Relaxed surfaces of Y2HfS5 (Pnma)

Miller indices refer to the conventional cell with roughly a = 11.5 Å, b = 7.7 Å, c = 7.2 Å. A slab's termination, or an adsorbate's site, needn't be the most stable one. Unless it was free, the lattice is the bulk crystal's, which may come from another functional.

A (001) slab (8 Hf, 40 S and 16 Y atoms), relaxed in r2SCAN:
64
Lattice="7.7356 0 0 0 11.5471 0 0 0 28.931" pbc="T T F"
S 5.802 2.329 7.562
S 0.099 10.352 7.707
S 3.769 10.352 7.707
S 1.934 2.194 7.842
S 5.802 5.951 8.344
S 1.934 5.921 8.484
Hf 5.802 0.007 8.569
Y 3.897 7.801 8.928
Y 7.706 7.801 8.928
Y 3.888 3.605 9.019
Y 7.716 3.605 9.019
Hf 1.934 0.086 9.294
S 4.102 1.053 10.189
S 7.501 1.053 10.189
S 1.934 9.175 10.339
S 5.802 9.421 10.306
S 1.934 3.575 11.176
S 5.802 3.693 11.404
S 4.058 6.752 11.451
S 7.545 6.752 11.451
S 1.934 0.069 12.221
Hf 1.934 5.842 12.359
Y 0.016 9.499 12.427
Y 3.852 9.499 12.427
Y 3.872 2.093 12.747
Y 7.731 2.093 12.747
S 5.802 11.537 13.036
Hf 5.802 5.702 13.185
S 0.247 4.671 13.885
S 3.621 4.671 13.885
S 1.934 7.901 13.926
S 5.802 8.147 13.967
S 1.934 2.128 15.005
S 5.802 2.374 14.964
S 0.247 10.445 15.046
S 3.621 10.445 15.046
Hf 5.802 11.476 15.746
S 5.802 5.764 15.895
Y 3.872 7.867 16.184
Y 7.731 7.867 16.184
Y 0.016 3.726 16.504
Y 3.852 3.726 16.504
Hf 1.934 0.069 16.572
S 1.934 5.843 16.71
S 4.058 0.979 17.481
S 7.545 0.979 17.481
S 5.802 9.467 17.527
S 1.934 9.348 17.755
S 1.934 3.402 18.592
S 5.802 3.647 18.625
S 4.102 6.826 18.742
S 7.501 6.826 18.742
Hf 1.934 5.859 19.637
Y 3.888 9.379 19.912
Y 7.716 9.379 19.912
Y 3.897 2.028 20.003
Y 7.706 2.028 20.003
S 1.934 0.147 20.447
Hf 5.802 5.78 20.362
S 5.802 0.177 20.587
S 1.934 7.967 21.089
S 0.099 4.579 21.224
S 3.769 4.579 21.224
S 5.802 8.103 21.369

A (011) slab (8 Hf, 40 S and 16 Y atoms), relaxed in r2SCAN:
64
Lattice="10.6068 0 0 0 11.5471 0 0 0 25.6278" pbc="T T F"
Y 2.047 2.3 8.022
Y 7.351 3.474 8.022
S 6.648 0.946 8.059
S 9.793 2.185 8.077
S 4.489 3.588 8.077
S 1.344 4.827 8.059
S 5.472 6.822 8.948
S 0.168 10.499 8.948
S 3.361 0.039 9.002
S 8.664 5.735 9.002
Hf 8.56 0.126 9.41
Hf 3.257 5.647 9.41
S 2.588 8.107 9.73
S 7.892 9.214 9.73
Y 10.305 7.864 10.044
Y 5.002 9.457 10.044
Y 4.879 1.947 10.33
Y 10.183 3.827 10.33
S 2.027 2.39 10.633
S 7.33 3.383 10.633
Hf 6.713 5.894 10.965
Hf 1.41 11.426 10.965
S 6.668 0.07 11.268
S 9.732 1.137 11.31
S 4.428 4.636 11.31
S 1.365 5.704 11.268
S 8.758 6.793 12.103
S 3.455 10.528 12.103
S 5.53 7.857 12.269
S 0.226 9.464 12.269
Y 2.561 7.841 12.551
Y 7.864 9.479 12.551
Y 7.708 2.068 13.077
Y 2.405 3.706 13.077
S 4.739 2.084 13.359
S 10.042 3.69 13.359
S 1.51 1.019 13.525
S 6.814 4.754 13.525
S 0.537 6.911 14.318
S 5.84 10.41 14.318
S 3.6 5.843 14.36
S 8.904 11.477 14.36
Hf 3.555 0.121 14.663
Hf 8.859 5.653 14.663
S 8.242 8.164 14.995
S 2.938 9.157 14.995
Y 5.389 7.72 15.298
Y 0.086 9.6 15.298
Y 10.57 2.09 15.584
Y 5.267 3.684 15.584
S 7.68 2.334 15.898
S 2.377 3.44 15.898
Hf 1.708 5.9 16.217
Hf 7.012 11.421 16.217
S 6.908 5.812 16.626
S 1.604 11.508 16.626
S 4.797 1.048 16.68
S 10.1 4.725 16.68
S 3.621 6.72 17.569
S 0.476 7.959 17.551
Y 8.221 8.073 17.606
Y 2.918 9.247 17.606
S 5.779 9.362 17.551
S 8.924 10.601 17.569

A (103) slab (20 Hf, 100 S and 40 Y atoms), relaxed in r2SCAN with the first 64 atoms held:
160
Lattice="7.7356 0 0 0 35.3933 0 0 0 27.9628" pbc="T T F"
Hf 5.802 5.478 12.371
S 1.934 14.895 12.385
Hf 1.934 23.297 12.396
Y 0.02 9.313 12.457
Y 3.848 9.313 12.457
S 5.802 15.158 12.602
S 5.802 21.055 12.612
S 5.802 29.038 12.647
S 1.934 11.421 12.664
S 1.934 20.727 12.705
S 0.276 4.358 12.768
S 3.592 4.358 12.768
Y 0.02 26.945 12.766
Y 3.848 26.945 12.766
S 0.276 33.833 12.86
S 3.592 33.833 12.86
S 4.144 24.164 13.21
S 7.46 24.164 13.21
S 4.144 18.246 13.302
S 7.46 18.246 13.302
Y 3.888 31.052 13.304
Y 7.715 31.052 13.304
S 5.802 1.876 13.365
S 5.802 11.182 13.406
S 1.934 28.959 13.423
S 1.934 1.549 13.458
S 1.934 7.445 13.468
Y 3.888 13.291 13.613
Y 7.715 13.291 13.613
S 5.802 7.708 13.685
Hf 1.934 17.125 13.699
Hf 5.802 34.7 13.674
Hf 5.802 16.78 14.738
Y 0.02 20.615 14.825
Y 3.848 20.615 14.825
S 1.934 26.197 14.753
Hf 1.934 34.599 14.764
S 5.802 4.946 15.015
S 1.934 22.723 15.031
S 5.802 26.46 14.969
S 5.802 32.357 14.98
Y 0.02 2.853 15.133
Y 3.848 2.853 15.133
S 0.276 15.659 15.136
S 3.592 15.659 15.136
S 1.934 32.029 15.072
S 0.276 9.741 15.228
S 3.592 9.741 15.228
S 4.144 0.073 15.578
S 7.46 0.073 15.578
Y 3.888 6.961 15.672
Y 7.715 6.961 15.672
S 5.802 13.178 15.733
S 4.144 29.548 15.67
S 7.46 29.548 15.67
S 1.934 4.867 15.791
S 1.934 12.85 15.825
S 1.934 18.747 15.836
S 5.802 22.484 15.774
Hf 5.802 10.608 16.041
Y 3.888 24.593 15.98
Y 7.715 24.593 15.98
S 5.802 19.01 16.052
Hf 1.934 28.427 16.067
S 1.934 7.669 7.297
S 1.934 27.905 7.58
S 1.934 24.336 7.699
S 0.129 11.387 7.923
S 3.739 11.387 7.923
S 5.802 24.312 7.888
S 5.802 27.984 7.9
Y 0.046 22.395 8.023
Y 3.822 22.395 8.023
S 1.934 20.511 8.498
S 3.971 31.25 8.459
S 7.632 31.25 8.459
S 5.802 14.675 8.55
Y 0.139 8.792 8.676
Y 3.729 8.792 8.676
S 5.802 20.712 8.702
S 1.934 14.539 8.822
Y 0.024 26.374 8.795
Y 3.844 26.374 8.795
Hf 5.802 12.256 9.061
Hf 1.934 29.903 9.066
Hf 1.934 12.23 9.795
Hf 5.802 29.657 9.785
S 1.934 3.607 9.926
S 1.934 35.319 9.95
S 5.802 17.751 10.18
Y 0.068 33.385 10.203
Y 3.8 33.385 10.203
S 5.802 3.712 10.326
S 5.802 9.769 10.278
Y 3.926 15.531 10.349
Y 7.678 15.531 10.349
S 1.934 9.608 10.364
S 0.243 28.566 10.475
S 3.625 28.566 10.475
S 0.249 22.631 10.558
S 3.619 22.631 10.558
S 5.802 35.326 10.62
S 4.047 6.872 10.725
S 7.557 6.872 10.725
S 1.934 17.696 10.827
Y 3.927 19.677 10.793
Y 7.677 19.677 10.793
S 4.122 12.832 10.892
S 7.481 12.832 10.892
S 5.802 25.889 10.903
S 1.934 25.7 11.088
Y 0.016 2.146 11.157
Y 3.852 2.146 11.157
S 1.934 31.556 11.205
S 5.802 31.82 11.311
Hf 1.934 5.689 11.363
Hf 5.802 23.369 11.464
S 1.934 1.962 17.058
S 5.802 2.201 17.146
S 5.802 8.21 17.094
Hf 1.934 10.401 17.052
Hf 5.802 28.235 17.086
Y 3.887 31.729 17.269
Y 7.716 31.729 17.269
S 1.934 7.966 17.443
Y 0.074 14.107 17.38
Y 3.793 14.107 17.38
S 0.242 21.019 17.553
S 3.625 21.019 17.553
S 0.172 26.995 17.686
S 3.695 26.995 17.686
S 5.802 16.109 17.773
S 1.934 33.879 17.919
S 3.998 11.461 18.071
S 7.606 11.461 18.071
Y 0.041 18.264 18.078
Y 3.827 18.264 18.078
S 1.934 24.099 18.146
S 5.802 24.256 18.076
S 1.934 30.15 18.104
Y 3.916 0.367 18.24
Y 7.687 0.367 18.24
S 4.041 5.301 18.312
S 7.562 5.301 18.312
Hf 1.934 4.03 18.416
S 1.934 15.866 18.371
S 5.802 30.261 18.536
S 5.802 33.86 18.469
Hf 5.802 21.61 18.682
Hf 5.802 3.677 19.055
Hf 1.934 21.569 19.368
S 5.802 19.302 19.614
Y 4.006 25.069 19.758
Y 7.597 25.069 19.758
S 0.098 2.445 19.947
S 3.77 2.445 19.947
S 1.934 19.139 19.85
S 3.987 22.472 20.516
S 7.617 22.472 20.516
S 5.802 26.204 21.125
